Relaxed structures from a DFT study of a Ga dangling bond (backed by two As and one O) near the interface of Al2O3 on Ga-terminated GaAs(001)

They can include metastable forms and reference structures, such as a clean host or a free molecule. Learned potentials proposed many of the starting structures, and made any amorphous part.

A periodic cell (Al112As96Ga112H3O190, net moment 1 μB), relaxed in HSE06:
513
Lattice="11.3358 11.3358 0 -11.3358 11.3358 0 -0.0466 0.1965 31.2178" pbc="T T T"
Ga 8.662 8.689 0.149
O 1.747 4.103 0.234
Ga -2.671 8.694 0.15
Ga -8.762 8.814 0.219
Ga 2.571 8.826 0.223
Ga -11.231 11.277 0.245
O 1.738 15.426 0.232
Ga 0.132 11.253 0.312
Ga -3.171 14.084 0.25
Ga 8.178 14.083 0.257
Ga -5.535 16.837 0.318
Ga 5.804 16.831 0.321
Ga -6.073 11.809 0.481
Ga 5.266 11.812 0.481
Ga 2.864 2.914 0.971
Ga 2.862 14.243 0.967
As -1.522 4.302 1.385
As -1.523 15.63 1.381
As 1.256 7.157 1.467
As -4.271 7.266 1.482
As 7.064 7.264 1.482
As 1.253 18.489 1.465
As -7.242 10.058 1.696
As -1.444 10.051 1.735
As 4.099 10.061 1.699
As 9.878 10.061 1.726
As 1.328 1.35 1.896
As 1.34 12.672 1.911
As -4.374 12.802 1.868
As 6.962 12.806 1.87
As 4.373 4.445 1.955
As 4.368 15.778 1.953
Ga -2.877 5.746 2.919
Ga -2.875 17.077 2.916
Ga -0.12 2.975 2.988
Ga 2.69 5.849 3.029
Ga -5.731 8.609 2.995
Ga 5.607 8.609 2.997
Ga -0.118 14.304 2.986
Ga 2.688 17.183 3.029
Ga -0.043 19.875 3.041
Ga -0.039 8.533 3.052
Ga -2.889 11.38 3.187
Ga 8.44 11.38 3.189
Ga -8.554 11.356 3.284
Ga 2.788 11.352 3.297
Ga -5.635 14.303 3.329
Ga 5.698 14.304 3.33
As 1.327 4.355 4.446
As -1.485 7.126 4.445
As 1.326 15.688 4.445
As -1.486 18.462 4.441
As -1.495 1.563 4.499
As -7.177 7.23 4.455
As 4.16 7.23 4.457
As -4.339 9.96 4.526
As 6.995 9.959 4.53
As -1.493 12.898 4.501
As -4.202 4.435 4.567
As 1.325 9.924 4.581
As -7.133 12.848 4.611
As 4.205 12.848 4.616
As -4.199 15.77 4.567
As 1.32 21.265 4.572
Ga 2.734 2.952 5.934
Ga -5.748 5.807 5.891
Ga -0.066 5.752 5.908
Ga 5.59 5.805 5.891
Ga -2.893 8.538 5.908
Ga 8.444 8.536 5.907
Ga -0.078 11.436 5.909
Ga 11.256 11.438 5.906
Ga 2.733 14.288 5.936
Ga -0.068 17.087 5.905
Ga -2.862 2.951 5.975
Ga -8.553 8.582 5.972
Ga 2.787 8.578 5.979
Ga -5.71 11.414 5.982
Ga 5.625 11.413 5.986
Ga -2.861 14.287 5.975
As 1.337 1.502 7.349
As 4.189 4.368 7.32
As -1.485 9.999 7.316
As 9.851 9.999 7.314
As 4.189 15.705 7.32
As -1.453 4.352 7.379
As -4.33 7.173 7.359
As 1.35 7.158 7.358
As 7.007 7.172 7.359
As -7.146 10.008 7.381
As 4.19 10.007 7.386
As 1.338 12.838 7.351
As -4.294 12.861 7.366
As 7.042 12.861 7.367
As -1.452 15.688 7.379
As 1.35 18.495 7.353
Ga -0.068 2.912 8.785
Ga -2.908 5.748 8.776
Ga 2.786 5.765 8.767
Ga -5.726 8.599 8.792
Ga -0.06 8.605 8.766
Ga 5.612 8.598 8.794
Ga -8.571 11.427 8.783
Ga -2.874 11.419 8.754
Ga 2.764 11.426 8.786
Ga 8.462 11.419 8.753
Ga -0.068 14.248 8.787
Ga -5.743 14.278 8.762
Ga 5.593 14.279 8.762
Ga -2.908 17.083 8.777
Ga 2.785 17.103 8.765
Ga -0.061 19.941 8.764
As 1.368 4.336 10.153
As -1.497 7.189 10.173
As 4.178 7.194 10.206
As -4.289 10.025 10.174
As 1.357 10.006 10.222
As 7.048 10.025 10.174
As -7.143 12.845 10.182
As -1.479 12.818 10.207
As 4.194 12.846 10.182
As 9.857 12.818 10.206
As -4.323 15.672 10.211
As 1.369 15.673 10.152
As 7.013 15.672 10.211
As -1.496 18.525 10.172
As 4.177 18.531 10.205
As 1.357 21.342 10.22
Ga -0.042 5.77 11.543
Ga -0.042 17.106 11.543
Ga 2.75 2.917 11.575
Ga -5.728 5.794 11.616
Ga 5.608 5.793 11.617
Ga -2.901 8.607 11.61
Ga 8.436 8.607 11.61
Ga -5.699 11.43 11.591
Ga 5.637 11.43 11.591
Ga -2.932 14.204 11.625
Ga 8.404 14.204 11.625
Ga 2.75 14.254 11.575
Ga 2.773 8.594 11.676
Ga -0.049 11.433 11.652
Ga 11.288 11.433 11.651
Ga 2.772 19.93 11.675
As -1.441 4.316 12.921
As -1.441 15.652 12.92
As 4.146 4.352 12.955
As 1.327 7.128 13.047
As -4.352 7.257 13.046
As 6.985 7.257 13.046
As -7.082 10.039 13.036
As 4.254 10.039 13.036
As 4.146 15.689 12.955
As 1.327 18.465 13.047
As 1.376 1.533 13.056
As -1.459 9.978 13.051
As 9.878 9.978 13.051
As -4.344 12.801 13.103
As 6.992 12.801 13.103
As 1.377 12.87 13.056
Ga -2.848 5.762 14.247
Ga -2.848 17.098 14.246
Ga -0.061 2.986 14.441
Ga -8.452 11.495 14.441
Ga 2.883 11.495 14.441
Ga -5.852 14.289 14.406
Ga -0.061 14.323 14.44
Ga 5.484 14.289 14.405
Ga 2.778 5.709 14.453
Ga -0.029 8.587 14.497
Ga -2.9 11.319 14.494
Ga 8.436 11.319 14.494
Ga 2.777 17.045 14.452
Ga -0.028 19.924 14.497
Ga -5.789 8.62 14.591
Ga 5.547 8.62 14.59
As -4.35 4.448 15.583
As -4.35 15.784 15.583
As -1.497 7.048 15.83
As -9.753 9.957 15.785
As 1.582 9.957 15.785
As -1.465 12.83 15.802
As 9.871 12.83 15.802
As -1.497 18.384 15.83
As 4.001 7.214 15.894
As 4.001 18.549 15.894
As 1.359 4.316 15.96
As -7.224 12.987 15.995
As 4.112 12.987 15.995
As 1.359 15.652 15.959
As -4.249 9.957 16.083
As 7.087 9.957 16.083
Ga -3.12 14.229 16.897
Ga 8.216 14.229 16.897
Ga -5.721 5.833 17.046
Ga 5.615 5.834 17.045
Ga -11.11 11.528 16.978
Ga 0.225 11.528 16.977
Ga -5.522 11.737 17.228
Ga 5.814 11.737 17.228
Ga 0.162 5.979 17.333
Ga -3.133 8.027 17.347
Ga 0.163 17.315 17.332
Ga -3.133 19.363 17.347
Ga 2.378 2.723 17.611
Ga 2.378 14.059 17.611
Ga 2.641 8.588 17.701
Ga 2.642 19.924 17.7
O 0.901 7.683 17.915
O -4.342 13.115 17.895
O 6.994 13.114 17.896
O 0.901 19.019 17.915
O -4.674 7.167 17.959
O 6.662 7.168 17.959
H -6.319 16.104 18.044
H 5.018 16.103 18.044
O -10.043 12.57 18.19
O 1.293 12.57 18.189
O -0.164 10.411 18.435
O -0.164 21.747 18.436
O -2.629 3.685 18.465
O -2.63 15.021 18.465
O -7.025 8.389 18.655
O 4.31 8.389 18.655
O -6.536 11.224 18.697
O 4.8 11.223 18.697
Al -0.236 8.705 18.816
Al -0.235 20.041 18.816
O -0.083 5.078 18.929
O -1.913 8.016 18.863
O -0.083 16.414 18.927
O -1.913 19.352 18.863
O 2.824 3.882 19.01
O 2.824 15.218 19.009
O -9.01 9.983 19.219
O 2.325 9.982 19.219
Al -5.522 7.617 19.549
Al 5.813 7.616 19.549
Al -3.789 13.773 19.504
Al 7.547 13.773 19.505
Al -10.213 11.29 19.556
Al 1.122 11.29 19.556
Al -1.31 3.875 19.689
Al -1.31 15.211 19.688
Al -7.309 9.748 19.796
Al 4.027 9.747 19.796
Al 1.378 4.75 20.132
Al -6.121 12.119 20.113
Al 5.215 12.119 20.113
O -4.952 15.115 20.083
O 6.384 15.115 20.083
Al -6.954 15.378 20.087
Al 4.383 15.379 20.085
Al 1.378 16.086 20.13
O 4.923 6.055 20.232
O 4.924 17.392 20.231
O -2.205 2.308 20.323
O 1.884 6.592 20.292
O -4.412 12.087 20.325
O 6.924 12.087 20.325
O -2.205 13.643 20.321
O 1.885 17.928 20.291
O 0.338 3.169 20.357
O -3.993 6.91 20.404
O 0.338 14.505 20.355
O -3.993 18.245 20.404
O -5.266 9.304 20.451
O 6.069 9.303 20.451
Al -2.455 7.691 20.583
O -0.023 8.594 20.591
Al -2.456 19.027 20.582
O -0.022 19.93 20.59
O -6.982 13.561 20.692
O 4.354 13.561 20.691
Al -4.11 5.2 20.811
O -0.436 11.278 20.783
O 10.9 11.279 20.783
Al -4.111 16.535 20.811
O -2.296 4.915 20.865
O -2.297 16.25 20.864
Al 3.468 6.69 21.048
O -9.478 12.22 21.003
O 1.858 12.22 21.001
Al 3.469 18.026 21.047
O -2.599 9.37 21.113
O 8.737 9.37 21.113
O -7.5 8.441 21.169
O 3.835 8.44 21.169
Al -4.004 10.501 21.211
Al 7.331 10.501 21.212
O -7.053 11.015 21.186
O 4.282 11.015 21.186
O 3.084 4.651 21.282
O 3.086 15.987 21.28
Al 0.574 7.072 21.412
Al -1.597 12.458 21.358
Al 9.738 12.458 21.359
Al 0.575 18.407 21.411
Al -0.933 9.797 21.594
O 0.301 16.631 21.649
Al -0.933 21.133 21.593
Al 0.897 2.204 21.671
O 0.301 5.295 21.651
Al 0.898 13.54 21.67
Al -7.945 12.517 21.821
Al 3.39 12.517 21.82
O -1.449 18.475 22.05
O -1.449 7.14 22.051
Al -6.309 9.266 22.249
Al 5.027 9.265 22.25
O -2.768 11.576 22.233
O 8.568 11.576 22.233
Al -1.348 5.267 22.393
Al -1.348 16.602 22.391
O -4.579 5.204 22.529
O -4.581 16.539 22.528
O -0.568 1.843 22.624
O -0.568 13.179 22.623
O 2.163 2.736 22.82
O -4.862 10.323 22.849
O 6.474 10.323 22.849
O 2.165 14.072 22.818
O 3.548 6.551 22.918
O 3.549 17.887 22.917
Al 2.983 4.474 23.037
O 1.054 7.683 23.017
O -5.294 7.87 23.042
O 6.041 7.87 23.042
Al 2.985 15.81 23.035
O 1.055 19.019 23.016
O -2.314 3.856 23.317
Al -5.944 6.183 23.33
Al 5.391 6.183 23.33
O -0.586 9.683 23.328
O -4.661 13.445 23.271
O 6.676 13.444 23.27
O -2.315 15.191 23.316
O -0.585 21.019 23.327
O -7.348 12.187 23.459
O 3.988 12.187 23.458
Al -4.106 15.13 23.512
Al 7.231 15.13 23.512
O -7.609 9.402 23.603
O 3.727 9.402 23.603
O -6.705 15.709 23.625
O 4.632 15.71 23.624
Al -0.682 7.622 23.825
Al 2.65 7.919 23.792
Al -3.674 11.681 23.76
Al 7.662 11.681 23.761
Al -0.682 18.957 23.824
Al 2.651 19.253 23.791
Al -1.497 2.457 24.002
O -0.703 5.827 24.024
Al -1.496 13.793 24
O -0.702 17.162 24.022
Al -4.199 8.863 24.093
Al 7.138 8.863 24.092
O -9.844 12.015 24.274
O 1.491 12.015 24.274
Al -6 12.952 24.28
Al 5.337 12.95 24.278
Al 0.382 10.66 24.473
Al -8.253 10.892 24.453
Al 3.082 10.892 24.453
Al 0.383 21.995 24.472
Al 1.535 2.564 24.61
O 2.026 4.433 24.558
O -3.09 10.189 24.575
O 8.247 10.189 24.574
Al 1.536 13.901 24.607
O 2.027 15.77 24.554
O -2.56 7.811 24.686
O -2.559 19.147 24.683
O -2.573 12.729 24.84
O 8.761 12.73 24.842
O -0.178 3.082 24.957
O 1.766 9.685 25.01
O -0.177 14.418 24.954
O 1.767 21.021 25.012
O -6.028 6.281 25.082
O 5.306 6.282 25.082
O -4.912 11.831 25.213
O 6.424 11.831 25.213
O -4.518 15.545 25.159
O 6.82 15.544 25.16
Al -0.464 4.802 25.392
Al -6.325 15.789 25.411
Al 5.012 15.789 25.41
Al -0.463 16.138 25.39
O 2.322 7.18 25.467
Al -1.851 9.38 25.502
O -6.66 13.981 25.518
O 4.679 13.981 25.516
O 2.323 18.515 25.466
Al -1.85 20.714 25.5
O -0.313 8.172 25.568
O -5.22 8.953 25.627
O 6.116 8.954 25.626
O -0.312 19.508 25.566
O -0.725 10.774 25.825
O -0.722 22.11 25.825
O -7.345 11.392 25.932
O 3.99 11.392 25.931
Al 2.244 5.458 26.011
Al 2.245 16.793 26.008
Al 1.336 8.462 26.226
Al 1.336 19.796 26.225
O -1.94 5.127 26.328
Al -5.475 7.33 26.342
Al 5.86 7.331 26.342
O -1.941 16.463 26.324
O 2.02 2.285 26.374
Al -5.685 10.523 26.371
Al 5.649 10.522 26.37
Al -3.543 12.483 26.416
Al 7.79 12.484 26.417
O 2.025 13.629 26.369
Al -2.37 7.097 26.498
Al -2.37 18.431 26.495
O 3.753 4.867 26.638
Al -7.635 13.059 26.599
Al 3.701 13.06 26.596
O 3.754 16.203 26.638
Al -3.727 4.569 26.714
O 0.626 5.228 26.729
Al -3.727 15.904 26.713
O 0.626 16.563 26.727
O -3.99 6.502 26.818
O -3.991 17.838 26.817
O -3.416 14.112 27.036
O 7.919 14.111 27.043
O -2.454 8.907 27.096
O -2.454 20.241 27.093
O -6.718 7.235 27.583
O 4.616 7.239 27.582
Al -0.8 11.081 27.554
Al 10.531 11.076 27.552
O -4.654 11.491 27.609
O 6.678 11.492 27.611
O 2.087 9.017 27.747
O 2.089 20.349 27.747
Al 0.858 2.297 27.773
O -6.507 9.84 27.844
O 4.83 9.84 27.845
O -2.262 12.017 27.797
O 9.069 12.011 27.796
Al 0.859 13.63 27.767
O -5.293 15.865 27.784
O 6.045 15.864 27.786
O -0.663 3.161 27.987
O -1.385 6.913 27.987
O 0.695 11.888 28.019
O -0.663 14.494 27.984
O -1.386 18.246 27.985
Al -0.932 5.172 28.084
O -10.663 11.896 28.053
Al -0.933 16.504 28.082
O -6.993 13.008 28.215
O 4.349 13.013 28.21
Al 4.503 5.542 28.25
Al 4.504 16.875 28.253
Al -2.321 2.655 28.423
Al -7.589 8.538 28.383
Al 3.744 8.541 28.385
Al -2.324 13.988 28.42
O -0.324 9.695 28.508
O -0.325 21.023 28.498
O -2.717 4.512 28.729
O -2.719 15.848 28.725
Al -1.673 8.543 28.758
Al -6.508 11.314 28.766
Al 4.839 11.319 28.762
Al -1.675 19.873 28.756
Al -9.913 10.343 28.912
Al 1.426 10.353 28.91
O 1.86 2.838 29.112
O 3.023 5.389 29.092
O 1.861 14.169 29.109
O 3.027 16.716 29.098
Al -3.643 11.455 29.21
Al 7.7 11.45 29.209
Al -4.391 4.856 29.276
O -8.318 11.286 29.28
O 3.026 11.291 29.278
Al -4.393 16.194 29.273
Al -8.209 13.046 29.529
Al 3.135 13.05 29.523
O 0.095 5.34 29.573
O 0.096 16.673 29.57
O -5.658 6.02 29.728
O 5.675 6.023 29.724
O -2.913 9.843 29.709
O 8.424 9.836 29.705
Al 1.714 4.58 29.778
Al 1.712 15.909 29.777
O -3.044 13.185 29.871
O 8.331 13.173 29.884
O -7.814 8.476 30.059
O 3.51 8.482 30.06
O -5.328 11.453 30.076
O 6.016 11.46 30.076
H -0.565 12.301 30.4
O -1.553 7.722 30.46
O -1.556 19.052 30.458
O 1.179 10.15 30.694
O 1.169 21.459 30.688
O -4.424 15.567 30.91
O 6.916 15.558 30.91
O -7.406 13.302 31.049
O 3.934 13.305 31.045
Ga -0.476 6.258 31.127
Ga -0.478 17.589 31.125
